Relaxed point defects in Sr6Nb2O11 (P1)

Each is one defect in a periodic cell, named by the atoms that it adds and removes. Nearby atoms may have rearranged, and its site needn't be the most stable one. Unless it was free, the lattice is the bulk crystal's, which may come from another functional.

One Nb vacancy (Nb11O66Sr36, net moment 1 μB), relaxed in r2SCAN:
113
Lattice="-0.0371 -10.2997 0.1003 -8.9412 5.1522 0.0105 3.2375 -2.0101 -19.0383" pbc="T T T"
O -3.809 2.057 -17.856
O -1.084 -8.962 -17.757
O -4.039 -3.813 -17.726
O 1.998 -3.847 -17.72
O -0.74 -3.034 -17.739
O 2.161 -8.236 -17.649
O 0.026 -5.812 -17.555
O -2.982 -0.682 -17.634
O -5.978 -5.832 -17.481
Sr -2.6 -5.881 -17.337
Sr -5.537 -0.782 -17.302
Sr 0.44 -0.738 -17.345
Nb -2.606 0.977 -16.649
Nb -5.563 -4.187 -16.454
Nb 0.433 -4.193 -16.528
Sr -2.504 -2.427 -15.781
Sr -5.464 2.68 -15.827
Sr 0.31 -7.651 -15.719
O -2.291 -7.646 -15.522
O -1.187 -4.545 -15.393
O -5.016 -2.62 -15.357
O 0.908 -2.528 -15.411
O -1.354 -0.012 -15.432
O -4.161 0.547 -15.394
O -4.381 -5.336 -15.28
O 1.534 -5.305 -15.251
O 1.817 -9.708 -15.212
Sr -2.41 -5.919 -13.787
Sr 0.246 -0.652 -13.778
Sr -5.64 -1.02 -13.707
Sr -2.602 1.19 -13.469
Sr 0.321 -3.89 -13.358
O -1.673 -2.284 -13.386
O -0.507 -7.582 -13.304
Sr -5.491 -4.544 -13.206
O -4.386 -7.327 -12.838
O 2.008 -8.013 -12.215
O -3.97 -0.421 -11.968
O 1.72 -5.366 -11.886
O -3.861 -3.267 -11.917
Nb 0.443 -6.888 -11.825
O 1.244 -2.205 -11.811
Nb -2.554 -1.76 -11.815
O -3.462 -7.432 -11.657
O -0.911 -5.375 -11.743
O -1.318 -0.127 -11.731
Sr -5.582 1.521 -11.143
O -5.581 -5.307 -10.753
Sr -2.896 -5.101 -10.291
O 0.045 -7.703 -10.2
O -6.009 -6.481 -10.197
O -1.915 -2.46 -10.207
Sr 0.639 -10.513 -10.139
Sr -5.59 -2.954 -9.959
Sr -2.372 -8.763 -9.751
Sr 0.279 -3.669 -9.83
O -6.5 1.191 -8.557
O -3.089 -6.783 -8.336
O -3.849 0.232 -8.326
O -0.979 -4.876 -8.172
O -3.777 -4.024 -8.213
O 0.199 -1.711 -8.233
O -7.004 -4.643 -8.071
O -6.164 -1.654 -8.144
O -0.876 -9.391 -8.036
Sr -2.439 -1.849 -7.812
Sr 0.331 -7.073 -7.75
Sr -5.62 -6.859 -7.697
Nb -5.527 -0.029 -7.319
Nb -2.617 -5.262 -7.081
Nb 0.431 -10.403 -6.94
Sr -5.548 -3.48 -6.307
Sr 0.401 -3.535 -6.258
Sr -2.629 -8.819 -6.212
O -4.37 -1.202 -6.015
O -7.117 -0.404 -5.985
O -5.152 1.54 -6.05
O -1.521 -6.492 -5.921
O -4.168 -5.67 -5.906
O -2.185 -3.688 -5.898
O -1.069 -0.648 -5.858
O -7.322 3.888 -5.887
O 0.76 -8.806 -5.757
Sr 0.395 -6.813 -4.381
Sr -2.594 -1.747 -4.387
Sr -5.546 -6.883 -4.309
Sr -5.446 -0.118 -3.979
O -0.054 -4.383 -3.857
O -2.963 0.765 -3.889
Sr -2.496 -5.302 -3.812
O -5.924 -4.404 -3.778
Sr 0.498 -10.436 -3.722
O -1.437 -7.358 -2.758
O -4.424 -2.159 -2.79
O -7.39 2.913 -2.844
Nb -0.006 -3.353 -2.298
Nb -5.948 -3.325 -2.262
O -6.979 -1.642 -2.323
O -0.982 -1.638 -2.296
Nb -2.993 -8.497 -2.231
O -3.976 -6.786 -2.249
O -4.705 1.026 -1.796
O -1.755 -4.121 -1.73
O -7.665 -4.129 -1.625
Sr -2.98 -2.213 -0.766
O -8.021 1.181 -0.771
Sr -5.956 2.917 -0.842
O -2.069 -9.076 -0.692
Sr -0.002 -7.376 -0.725
O -4.994 -3.869 -0.726
Sr -3 -5.535 -0.177
Sr -5.963 -0.401 -0.248
Sr -0.03 -0.388 -0.244

La in place of one Sr atom (LaNb12O66Sr35, atomic moments summing to 0.8 μB), relaxed in r2SCAN:
114
Lattice="-0.0371 -10.2997 0.1003 -8.9412 5.1522 0.0105 3.2375 -2.0101 -19.0383" pbc="T T T"
O 2.207 -8.099 -17.763
O -3.99 -3.737 -17.764
O 1.983 -3.748 -17.801
O -0.76 -2.95 -17.793
O -1.022 -8.907 -17.736
O -3.762 -8.102 -17.728
O -2.967 -0.594 -17.593
O -5.971 -5.74 -17.519
O -0.001 -5.746 -17.547
Sr 0.43 -0.657 -17.367
Sr -2.579 -5.801 -17.302
Sr -5.546 -0.654 -17.327
Nb -2.543 1.079 -16.587
Nb -5.55 -4.065 -16.515
Nb 0.423 -4.069 -16.549
Sr -2.568 -2.318 -15.752
Sr -5.535 2.835 -15.779
Sr 0.409 -7.464 -15.708
O 0.864 -2.429 -15.475
O -2.138 -7.583 -15.406
O -1.167 -4.4 -15.353
O -5.118 -2.428 -15.43
O -1.331 -0.006 -15.357
O -4.136 0.749 -15.383
O 1.799 -9.557 -15.33
O -4.331 -5.149 -15.291
O 1.644 -5.148 -15.321
Sr 0.558 -0.641 -13.883
Sr -2.446 -5.792 -13.815
Sr -5.412 -0.633 -13.823
O -3.074 -1.614 -13.351
O -6.078 -6.761 -13.282
O -0.09 -6.745 -13.313
Sr -5.553 -4.091 -13.28
Sr 0.422 -4.102 -13.303
Sr -2.559 1.048 -13.349
O 1.139 -9.158 -12.212
O -1.836 -4.016 -12.244
O -4.807 1.136 -12.225
O -3.095 -7.219 -11.771
Nb 0.877 -7.218 -11.758
O -6.061 -2.059 -11.787
Nb -2.101 -2.084 -11.8
O -0.09 -2.08 -11.833
Nb -5.115 -7.223 -11.725
O -4.823 -5.297 -11.266
O 1.121 -5.301 -11.256
O -1.824 -0.159 -11.334
O -3.09 -2.541 -10.251
O -6.094 2.681 -10.28
Sr 0.386 -10.376 -10.224
O -0.113 -7.695 -10.214
Sr -2.578 -5.225 -10.246
Sr -5.554 -0.062 -10.17
Sr -2.477 -8.669 -9.723
Sr -5.476 -3.534 -9.725
Sr 0.506 -3.517 -9.728
O -0.132 -1.672 -8.294
O -3.093 -6.906 -8.182
O -7.004 -4.864 -8.182
O -1.004 -4.895 -8.202
O -6.039 -1.764 -8.245
O -3.84 0.338 -8.225
O -3.827 -4.213 -8.089
O -6.795 1.061 -8.073
O -0.882 -9.254 -7.993
Sr -5.604 -7.044 -7.75
Sr 0.41 -7.048 -7.792
Sr -2.62 -1.918 -7.839
Nb 0.382 -10.459 -6.978
Nb -2.606 -5.319 -7
Nb -5.553 -0.161 -7.036
La -2.63 -8.819 -6.227
Sr 0.409 -3.666 -6.246
Sr -5.58 -3.603 -6.21
O -1.49 -6.643 -5.876
O -4.323 -1.398 -5.919
O -1.188 -0.538 -5.877
O -4.975 1.525 -5.86
O -7.405 3.773 -5.929
O 0.817 -8.869 -5.794
O -4.129 -5.737 -5.772
O -2.122 -3.748 -5.841
O -7.145 -0.608 -5.821
Sr -5.582 -6.908 -4.254
Sr 0.408 -6.919 -4.305
Sr -2.543 -1.808 -4.338
Sr -5.426 -0.173 -3.889
O -2.861 0.743 -3.884
O -5.94 -4.416 -3.782
O 0.009 -4.412 -3.819
Sr 0.471 -10.436 -3.721
Sr -2.488 -5.305 -3.744
O -4.388 -2.176 -2.767
O -7.382 2.999 -2.776
O -1.434 -7.302 -2.716
Nb 0.018 -3.33 -2.27
O -6.935 -1.587 -2.271
O -0.978 -1.59 -2.292
Nb -2.977 -8.484 -2.214
O -3.977 -6.747 -2.227
Nb -5.946 -3.322 -2.24
O -4.721 1.065 -1.819
O -7.732 -4.061 -1.696
O -1.762 -4.069 -1.724
Sr -2.958 -2.142 -0.752
Sr -5.922 2.99 -0.787
O -2.066 -9.078 -0.668
Sr 0.018 -7.282 -0.726
O -5.026 -3.917 -0.692
O -7.993 1.211 -0.726
Sr -2.993 -5.472 -0.166
Sr -5.95 -0.322 -0.223
Sr 0.019 -0.321 -0.242

La in place of one Sr atom (LaNb12O66Sr35, charge -1), loosely relaxed in r2SCAN:
114
Lattice="-0.0371 -10.2997 0.1003 -8.9412 5.1522 0.0105 3.2375 -2.0101 -19.0383" pbc="T T T"
O 2.196 -8.111 -17.773
O -4 -3.753 -17.764
O 1.985 -3.752 -17.779
O -0.758 -2.956 -17.781
O -1.025 -8.902 -17.747
O -3.765 -8.1 -17.741
O -2.978 -0.602 -17.585
O 2.959 -10.909 -17.511
O 0.009 -5.753 -17.543
Sr 0.423 -0.658 -17.363
Sr -2.58 -5.801 -17.299
Sr -5.55 -0.663 -17.334
Nb -2.551 1.084 -16.598
Nb -5.564 -4.071 -16.509
Nb 0.421 -4.078 -16.531
Sr -5.545 2.843 -15.756
Sr 0.389 -7.473 -15.709
Sr -2.575 -2.311 -15.726
O -2.161 -7.572 -15.419
O -1.191 -4.408 -15.352
O -5.129 -2.421 -15.445
O 0.858 -2.438 -15.448
O -1.32 0.008 -15.369
O -4.147 0.754 -15.401
O 1.793 -9.56 -15.317
O 1.619 -5.163 -15.295
O -4.335 -5.146 -15.291
Sr -2.484 -5.784 -13.788
Sr 0.54 -0.651 -13.837
Sr -5.399 -0.625 -13.831
Sr -2.529 1.065 -13.37
O -0.171 -6.779 -13.314
O -6.041 -6.704 -13.25
Sr -5.53 -4.08 -13.263
Sr 0.314 -4.107 -13.284
O -3.064 -1.643 -13.348
O -4.775 1.165 -12.26
O 1.155 -9.166 -12.2
O -2.006 -4.014 -12.16
Nb 0.841 -7.228 -11.777
O -6.1 -2.055 -11.849
O -0.108 -2.12 -11.807
Nb -5.08 -7.216 -11.704
O -3.06 -7.213 -11.731
Nb -2.157 -2.022 -11.704
O -1.705 -0.089 -11.421
O 1.127 -5.307 -11.313
O -4.755 -5.278 -11.215
O -3.463 -1.989 -10.311
Sr -5.496 -0.126 -10.263
O -6.043 2.673 -10.268
Sr 0.428 -10.394 -10.199
O -0.128 -7.664 -10.21
La -2.541 -5.287 -10.075
Sr 0.569 -3.515 -9.751
Sr -2.489 -8.771 -9.689
Sr -5.5 -3.473 -9.737
O -3.074 -6.928 -8.271
O -0.864 -4.88 -8.256
O -0.069 -1.705 -8.274
O -6.952 -4.858 -8.174
O -3.765 -4.104 -8.244
O -6.064 -1.686 -8.229
O -3.959 0.317 -8.207
O -6.751 1.022 -8.071
O -0.838 -9.323 -8.041
Sr -2.608 -1.884 -7.851
Sr 0.393 -7.077 -7.774
Sr -5.561 -7.054 -7.728
Nb -2.545 -5.314 -7.075
Nb 0.395 -10.47 -6.966
Nb -5.551 -0.145 -7.016
Sr 0.404 -3.643 -6.263
Sr -2.593 -8.783 -6.181
Sr -5.535 -3.644 -6.236
O -1.37 -6.549 -5.906
O -4.153 -5.763 -5.87
O -2.146 -3.665 -5.893
O -4.37 -1.377 -5.904
O -7.341 3.77 -5.931
O 0.865 -8.863 -5.802
O -7.068 -0.597 -5.783
O -1.087 -0.592 -5.828
O -5.091 1.443 -5.826
Sr -2.548 -1.788 -4.353
Sr -5.539 -6.904 -4.286
Sr 0.42 -6.935 -4.319
Sr -2.453 -5.318 -3.891
O -5.911 -4.407 -3.778
O 0.039 -4.42 -3.835
Sr -5.428 -0.146 -3.792
O -2.917 0.721 -3.838
Sr 0.518 -10.461 -3.737
O -7.353 2.965 -2.801
O -1.416 -7.323 -2.728
O -4.387 -2.151 -2.742
Nb 0.023 -3.341 -2.286
O -6.94 -1.596 -2.252
O -0.956 -1.597 -2.29
Nb -2.965 -8.479 -2.205
O -3.968 -6.75 -2.241
Nb -5.931 -3.322 -2.233
O -1.766 -4.081 -1.77
O -7.706 -4.084 -1.68
O -4.704 1.067 -1.741
Sr -5.923 2.99 -0.799
O -2.039 -9.066 -0.655
Sr 0.016 -7.308 -0.726
O -5.005 -3.906 -0.683
Sr -2.946 -2.153 -0.749
O -7.996 1.216 -0.727
Sr -2.99 -5.472 -0.197
Sr -5.954 -0.331 -0.195
Sr 0.014 -0.327 -0.238

La in place of one Sr atom (LaNb28O154Sr83, charge +1), relaxed in r2SCAN:
266
Lattice="-3.0422 -15.4487 0.1707 -11.9092 10.3028 -0.0194 3.2375 -2.0101 -19.0383" pbc="T T T"
O -3.994 -3.759 -17.766
O 1.979 -3.76 -17.804
O -6.732 -2.955 -17.757
O -0.759 -2.957 -17.797
O -6.961 1.391 -17.798
O -0.989 1.39 -17.838
O -9.7 2.194 -17.788
O -3.727 2.195 -17.828
O -0.797 -13.255 -17.697
O -6.999 -8.912 -17.698
O -1.025 -8.909 -17.737
O -9.737 -8.105 -17.689
O -3.763 -8.103 -17.725
O -9.967 -3.755 -17.725
O -0.002 -5.754 -17.551
O -2.971 -0.603 -17.583
O -5.939 4.547 -17.616
O -0.041 -16.052 -17.452
O -3.011 -10.901 -17.484
O -5.979 -5.752 -17.508
O -8.944 -0.602 -17.544
Sr 0.424 -0.663 -17.372
Sr -8.518 4.488 -17.363
Sr 0.388 -10.961 -17.273
Sr -8.556 -5.808 -17.262
Sr -2.579 -5.811 -17.301
Sr -5.549 -0.662 -17.332
Sr -5.586 -10.961 -17.232
Nb 0.419 -4.076 -16.553
Nb -2.549 1.073 -16.584
Nb -2.585 -9.225 -16.483
Nb -11.527 -4.072 -16.473
Nb -5.553 -4.075 -16.513
Nb -8.522 1.075 -16.545
Nb -8.559 -9.224 -16.447
Sr -5.539 2.828 -15.774
Sr -8.509 7.98 -15.802
Sr -5.574 -7.47 -15.668
Sr 0.399 -7.47 -15.708
Sr -8.544 -2.319 -15.7
Sr -2.571 -2.321 -15.739
Sr -2.608 -12.62 -15.64
O 0.859 -2.44 -15.469
O -8.082 2.711 -15.461
O -8.116 -7.59 -15.362
O -2.142 -7.591 -15.399
O -1.175 -4.408 -15.358
O -11.087 -2.437 -15.389
O -5.111 -2.44 -15.43
O -1.333 -0.007 -15.356
O -4.144 0.742 -15.39
O -7.111 5.893 -15.422
O -1.212 -14.707 -15.258
O -5.149 -12.74 -15.332
O -1.37 -10.307 -15.256
O -4.18 -9.556 -15.29
O -4.338 -5.155 -15.283
O 1.635 -5.156 -15.324
O -7.148 -4.403 -15.317
O -7.307 -0.006 -15.316
O -10.115 0.743 -15.349
O -7.342 -10.307 -15.22
O -10.312 -5.154 -15.245
Sr 0.551 -0.642 -13.888
Sr -8.388 4.51 -13.88
Sr -5.459 -10.943 -13.753
Sr -8.425 -5.789 -13.783
Sr -2.452 -5.791 -13.818
Sr -11.394 -0.638 -13.806
Sr -5.422 -0.644 -13.85
O -6.042 3.565 -13.376
O -6.079 -6.736 -13.27
O -0.103 -6.729 -13.305
Sr -5.568 -4.1 -13.271
Sr 0.405 -4.097 -13.311
O -9.049 -1.588 -13.297
O -3.074 -1.583 -13.341
Sr -2.563 1.049 -13.343
Sr -8.534 1.052 -13.303
O -3.114 -11.883 -13.241
Sr -8.568 -9.248 -13.216
Sr -2.601 -9.248 -13.246
O -12.056 -6.733 -13.231
Sr -11.543 -4.094 -13.234
O -4.832 1.15 -12.282
O -7.783 6.303 -12.311
O -4.865 -9.151 -12.183
O -7.833 -4.004 -12.204
O -1.86 -3.998 -12.25
O -10.796 1.158 -12.237
O -1.898 -14.297 -12.145
O -3.074 3.082 -11.854
O -3.112 -7.213 -11.756
O -6.08 -2.067 -11.784
Nb -2.113 -2.066 -11.788
O -0.106 -2.062 -11.819
Nb -11.045 3.089 -11.777
O -9.037 3.09 -11.811
Nb -5.082 3.079 -11.825
Nb -2.151 -12.364 -11.689
Nb -11.087 -7.214 -11.685
O -9.077 -7.207 -11.719
Nb -5.117 -7.219 -11.72
O -12.052 -2.06 -11.743
Nb -8.086 -2.07 -11.746
O -7.831 -0.149 -11.253
O -1.863 -0.142 -11.29
O -10.779 5.012 -11.283
O -7.862 -10.445 -11.166
O -1.893 -10.441 -11.198
O -10.827 -5.294 -11.186
O -4.869 -5.3 -11.218
Sr -5.56 -0.059 -10.271
Sr 0.401 -0.048 -10.307
O -6.076 2.625 -10.274
Sr -8.511 5.104 -10.308
O -9.025 7.767 -10.301
Sr -5.6 -10.358 -10.187
O -6.102 -7.694 -10.166
O -0.123 -7.674 -10.204
Sr -8.564 -5.206 -10.204
Sr -2.595 -5.199 -10.24
O -9.066 -2.541 -10.188
O -3.107 -2.531 -10.241
Sr -11.538 -0.049 -10.228
O -3.14 -12.818 -10.134
Sr -2.466 1.644 -9.764
Sr -8.463 -8.652 -9.673
Sr -2.495 -8.657 -9.674
Sr -11.446 -3.509 -9.666
Sr -5.471 -3.517 -9.695
Sr 0.514 -3.511 -9.738
Sr -8.438 1.632 -9.734
O -6.068 -1.689 -8.252
O -0.087 -1.678 -8.297
O -3.974 0.303 -8.254
O -9.005 3.49 -8.29
O -6.129 -11.951 -8.152
O -3.085 -6.832 -8.228
O -6.973 -4.89 -8.158
O -0.993 -4.849 -8.22
O -12.031 -1.68 -8.215
O -9.943 0.305 -8.209
O -6.873 5.47 -8.233
O -4.037 -9.984 -8.15
O -9.07 -6.901 -8.127
O -12.95 -4.836 -8.14
O -3.825 -4.146 -8.055
O -6.802 0.997 -8.082
O -0.824 1.014 -8.116
O -9.734 6.178 -8.098
O -0.864 -9.297 -8.019
O -9.798 -4.189 -8.021
O -6.881 -9.244 -7.932
Sr -5.568 3.222 -7.858
Sr -5.575 -7.038 -7.759
Sr -8.568 -1.886 -7.784
Sr -2.592 -1.897 -7.828
Sr -11.544 3.248 -7.814
Sr -2.616 -12.202 -7.72
Sr -11.584 -7.017 -7.723
Nb 0.416 -0.153 -7.071
Nb -8.531 4.986 -7.064
Nb -8.569 -5.303 -6.957
Nb -2.583 -5.302 -7.005
Nb -11.528 -0.152 -6.989
Nb -5.556 -0.161 -7.034
Nb -5.581 -10.45 -6.932
Sr -2.565 1.475 -6.261
La -8.576 -8.791 -6.169
Sr -2.589 -8.77 -6.154
Sr -5.547 -3.624 -6.19
Sr 0.383 -3.622 -6.238
Sr -8.527 1.494 -6.214
Sr -11.555 -3.636 -6.145
O -10.3 8.935 -5.986
O -1.394 -6.513 -5.894
O -10.341 -1.373 -5.886
O -4.362 -1.361 -5.925
O -5.107 1.448 -5.869
O -7.336 3.794 -5.943
O -7.957 6.617 -5.919
O -4.469 -11.671 -5.805
O -1.144 -10.916 -5.75
O -5.143 -8.859 -5.758
O -7.432 -6.641 -5.848
O -4.109 -5.772 -5.786
O -8.091 -3.744 -5.786
O -2.143 -3.706 -5.836
O -7.072 -0.629 -5.808
O -1.098 -0.626 -5.849
O -11.071 1.452 -5.827
O -10.022 4.583 -5.823
O -2.182 -13.999 -5.732
O -7.194 -10.812 -5.727
O -10.078 -5.762 -5.723
Sr -5.512 3.361 -4.363
Sr -5.549 -6.922 -4.262
Sr -8.52 -1.786 -4.29
Sr -2.546 -1.783 -4.329
Sr -11.485 3.381 -4.322
Sr -2.596 -12.072 -4.228
Sr -11.534 -6.925 -4.221
O -2.971 -9.582 -3.753
O -8.927 -9.542 -3.757
Sr -2.46 -5.309 -3.761
O -5.94 -4.438 -3.784
Sr -5.432 -0.165 -3.789
O -8.89 0.712 -3.808
O -2.922 0.716 -3.848
Sr -8.391 4.986 -3.817
O -11.865 5.874 -3.844
Sr -2.504 -15.61 -3.658
Sr -5.479 -10.445 -3.674
Sr -8.444 -5.309 -3.705
O -11.905 -4.438 -3.737
Sr -11.402 -0.161 -3.749
O -1.419 -7.336 -2.751
O -4.391 -2.19 -2.777
O -7.353 2.972 -2.809
O -10.325 8.121 -2.83
O -4.434 -12.469 -2.668
O -7.391 -7.328 -2.706
O -10.364 -2.185 -2.736
O -6.933 -1.606 -2.261
O -0.96 -1.603 -2.299
Nb -8.907 1.812 -2.268
Nb -2.94 1.815 -2.306
O -9.898 3.551 -2.296
Nb -11.877 6.963 -2.295
O -6.978 -11.894 -2.165
Nb -8.944 -8.477 -2.171
Nb -2.973 -8.487 -2.208
O -3.964 -6.75 -2.236
O -9.934 -6.75 -2.184
Nb -11.919 -3.338 -2.196
Nb -5.942 -3.343 -2.237
O -12.909 -1.599 -2.226
O -4.717 1.069 -1.767
O -7.671 6.21 -1.807
O -4.752 -9.23 -1.66
O -13.697 -4.08 -1.653
O -7.72 -4.087 -1.69
O -1.744 -4.087 -1.733
O -10.684 1.069 -1.726
Sr -2.954 -2.159 -0.752
O -2.011 1.231 -0.766
Sr -5.923 2.993 -0.78
O -10.947 6.375 -0.756
Sr -2.991 -12.455 -0.651
O -2.044 -9.071 -0.668
Sr -5.955 -7.3 -0.679
O -10.989 -3.92 -0.655
O -5.013 -3.927 -0.696
Sr -8.927 -2.157 -0.711
O -7.978 1.234 -0.726
Sr -11.893 2.997 -0.744
O -8.019 -9.064 -0.633
Sr -11.933 -7.31 -0.639
Sr -11.895 9.973 -0.254
Sr -2.987 -5.481 -0.165
Sr -11.929 -0.328 -0.157
Sr -5.956 -0.33 -0.194
Sr -8.923 4.819 -0.226
Sr -5.992 -10.628 -0.091
Sr -8.961 -5.476 -0.115

La in place of one Sr atom (LaNb12O66Sr35, charge +1), loosely relaxed in HSE06:
114
Lattice="-0.0371 -10.2997 0.1003 -8.9412 5.1522 0.0105 3.2375 -2.0101 -19.0383" pbc="T T T"
O 2.228 -8.113 -17.766
O -3.995 -3.764 -17.77
O 1.978 -3.766 -17.808
O -0.74 -2.963 -17.795
O -1.027 -8.921 -17.741
O -3.744 -8.113 -17.729
O -2.967 -0.593 -17.584
O -5.973 -5.742 -17.511
O 0.001 -5.745 -17.542
Sr 0.434 -0.663 -17.379
Sr -2.573 -5.81 -17.307
Sr -5.54 -0.661 -17.341
Nb 0.431 -4.073 -16.552
Nb -2.536 1.076 -16.59
Nb -5.544 -4.073 -16.518
Sr -5.529 2.841 -15.771
Sr 0.412 -7.458 -15.705
Sr -2.561 -2.31 -15.742
O 0.874 -2.445 -15.478
O -2.129 -7.599 -15.408
O -1.156 -4.39 -15.361
O -5.103 -2.445 -15.439
O -1.333 -0.001 -15.362
O -4.125 0.756 -15.398
O 1.811 -9.545 -15.336
O -4.335 -5.147 -15.293
O 1.639 -5.146 -15.327
Sr -5.402 -0.637 -13.877
Sr 0.568 -0.638 -13.916
Sr -2.434 -5.788 -13.847
Sr -2.57 1.039 -13.357
O -6.067 -6.73 -13.257
O -0.083 -6.729 -13.29
Sr -5.568 -4.102 -13.281
Sr 0.404 -4.109 -13.308
O -3.062 -1.597 -13.325
O -4.833 1.163 -12.277
O 1.112 -9.14 -12.218
O -1.864 -3.999 -12.241
O -3.123 -7.208 -11.761
Nb 0.865 -7.219 -11.754
O -6.087 -2.051 -11.783
Nb -2.111 -2.078 -11.788
O -0.118 -2.07 -11.82
Nb -5.117 -7.213 -11.721
O -1.864 -0.162 -11.29
O -4.868 -5.303 -11.206
O 1.097 -5.309 -11.221
Sr -2.6 -5.208 -10.259
Sr -5.568 -0.036 -10.291
O -6.063 2.625 -10.275
Sr 0.362 -10.358 -10.243
O -0.113 -7.703 -10.21
O -3.089 -2.542 -10.237
Sr -2.479 -8.657 -9.71
Sr -5.461 -3.51 -9.709
Sr 0.514 -3.508 -9.722
O -6.019 -1.652 -8.253
O -0.115 -1.654 -8.273
O -3.095 -6.901 -8.159
O -1.012 -4.889 -8.185
O -7.029 -4.825 -8.175
O -3.914 0.325 -8.191
O -3.829 -4.202 -8.053
O -6.761 1.026 -8.057
O -0.91 -9.244 -7.958
Sr 0.378 -7.055 -7.819
Sr -5.599 -7.031 -7.775
Sr -2.606 -1.91 -7.841
Nb 0.383 -10.444 -6.97
Nb -2.604 -5.316 -6.997
Nb -5.558 -0.163 -7.033
La -2.607 -8.814 -6.209
Sr 0.399 -3.651 -6.229
Sr -5.56 -3.65 -6.159
O -1.468 -6.645 -5.901
O -4.374 -1.362 -5.926
O -1.18 -0.515 -5.873
O -4.994 1.466 -5.898
O -7.405 3.787 -5.95
O 0.837 -8.858 -5.807
O -4.104 -5.766 -5.769
O -2.127 -3.748 -5.84
O -7.045 -0.571 -5.802
Sr -5.573 -6.918 -4.261
Sr 0.42 -6.911 -4.307
Sr -2.544 -1.785 -4.342
O -2.911 0.76 -3.9
O -5.931 -4.44 -3.77
O 0.029 -4.429 -3.825
Sr -5.405 -0.18 -3.774
Sr 0.508 -10.455 -3.699
Sr -2.465 -5.316 -3.728
O -1.416 -7.345 -2.763
O -4.38 -2.208 -2.801
O -7.363 2.954 -2.815
Nb 0.03 -3.344 -2.282
O -6.913 -1.616 -2.281
O -0.954 -1.618 -2.319
Nb -2.967 -8.481 -2.219
O -3.953 -6.77 -2.236
Nb -5.936 -3.342 -2.238
O -4.686 1.05 -1.788
O -7.703 -4.084 -1.694
O -1.732 -4.091 -1.732
Sr -2.948 -2.171 -0.752
Sr -5.918 2.969 -0.782
O -2.045 -9.056 -0.695
Sr 0.024 -7.314 -0.725
O -5.01 -3.904 -0.709
O -7.981 1.231 -0.749
Sr -5.948 -0.325 -0.176
Sr 0.023 -0.325 -0.214
Sr -2.984 -5.473 -0.136

La in place of one Sr atom (LaNb12O66Sr35, atomic moments summing to 0.9 μB), relaxed in HSE06:
114
Lattice="-0.0371 -10.2997 0.1003 -8.9412 5.1522 0.0105 3.2375 -2.0101 -19.0383" pbc="T T T"
O 2.223 -8.11 -17.764
O 1.978 -3.761 -17.804
O -3.994 -3.749 -17.765
O -0.744 -2.961 -17.797
O -1.028 -8.92 -17.739
O -3.746 -8.112 -17.729
O -2.966 -0.592 -17.584
O -5.97 -5.736 -17.513
O 0 -5.745 -17.538
Sr 0.434 -0.662 -17.376
Sr -2.574 -5.805 -17.309
Sr -5.542 -0.659 -17.332
Nb 0.428 -4.071 -16.551
Nb -2.538 1.078 -16.588
Nb -5.545 -4.067 -16.517
Sr -5.532 2.841 -15.775
Sr 0.414 -7.457 -15.699
Sr -2.565 -2.311 -15.747
O 0.871 -2.439 -15.484
O -2.129 -7.594 -15.412
O -1.157 -4.389 -15.362
O -5.113 -2.44 -15.434
O -1.334 0.001 -15.362
O -4.126 0.758 -15.391
O 1.809 -9.55 -15.341
O -4.334 -5.143 -15.296
O 1.641 -5.139 -15.325
Sr 0.568 -0.64 -13.904
Sr -2.434 -5.791 -13.832
Sr -5.402 -0.633 -13.839
O -6.067 -6.758 -13.266
O -0.076 -6.733 -13.293
Sr -5.566 -4.101 -13.274
Sr 0.41 -4.111 -13.294
O -3.062 -1.603 -13.335
Sr -2.569 1.041 -13.342
O -1.854 -4.003 -12.251
O 1.121 -9.145 -12.226
O -4.824 1.147 -12.232
O -3.111 -7.216 -11.768
Nb 0.882 -7.216 -11.75
O -6.075 -2.059 -11.784
Nb -2.1 -2.08 -11.795
O -0.106 -2.077 -11.835
Nb -5.113 -7.223 -11.719
O -1.838 -0.164 -11.316
O -4.842 -5.304 -11.249
O 1.11 -5.308 -11.233
O -3.075 -2.546 -10.254
O -6.08 2.674 -10.282
Sr 0.378 -10.366 -10.234
O -0.087 -7.704 -10.211
Sr -2.595 -5.209 -10.247
Sr -5.561 -0.051 -10.164
Sr -2.46 -8.659 -9.707
Sr -5.467 -3.53 -9.703
Sr 0.512 -3.51 -9.706
O -0.135 -1.646 -8.293
O -3.098 -6.896 -8.169
O -7.018 -4.866 -8.174
O -1.014 -4.898 -8.192
O -6.029 -1.755 -8.239
O -3.831 0.35 -8.214
O -3.815 -4.21 -8.075
O -6.788 1.065 -8.059
O -0.876 -9.239 -7.972
Sr -5.603 -7.044 -7.75
Sr 0.42 -7.039 -7.789
Sr -2.621 -1.917 -7.844
Nb 0.381 -10.453 -6.977
Nb -2.606 -5.321 -6.994
Nb -5.545 -0.154 -7.031
La -2.63 -8.829 -6.232
Sr 0.414 -3.674 -6.234
Sr -5.574 -3.597 -6.204
O -1.503 -6.649 -5.881
O -4.315 -1.389 -5.924
O -1.187 -0.525 -5.886
O -4.962 1.529 -5.857
O -7.421 3.778 -5.937
O 0.823 -8.878 -5.799
O -4.122 -5.719 -5.771
O -2.109 -3.759 -5.842
O -7.137 -0.605 -5.817
Sr -2.54 -1.804 -4.354
Sr -5.581 -6.895 -4.273
Sr 0.405 -6.915 -4.321
Sr -5.413 -0.178 -3.893
O -2.856 0.748 -3.883
O -5.948 -4.411 -3.773
O 0.01 -4.415 -3.804
Sr 0.488 -10.444 -3.716
Sr -2.471 -5.314 -3.739
O -4.386 -2.198 -2.785
O -7.378 2.976 -2.794
O -1.43 -7.319 -2.725
Nb 0.021 -3.332 -2.271
O -6.925 -1.605 -2.278
O -0.965 -1.608 -2.3
Nb -2.973 -8.486 -2.221
O -3.966 -6.766 -2.236
Nb -5.945 -3.323 -2.242
O -4.701 1.051 -1.82
O -7.715 -4.075 -1.689
O -1.743 -4.081 -1.717
Sr -2.955 -2.159 -0.762
Sr -5.918 2.972 -0.797
O -2.065 -9.068 -0.685
Sr 0.021 -7.305 -0.732
O -5.024 -3.902 -0.706
O -7.988 1.23 -0.737
Sr -5.951 -0.319 -0.207
Sr 0.02 -0.32 -0.225
Sr -2.993 -5.47 -0.148
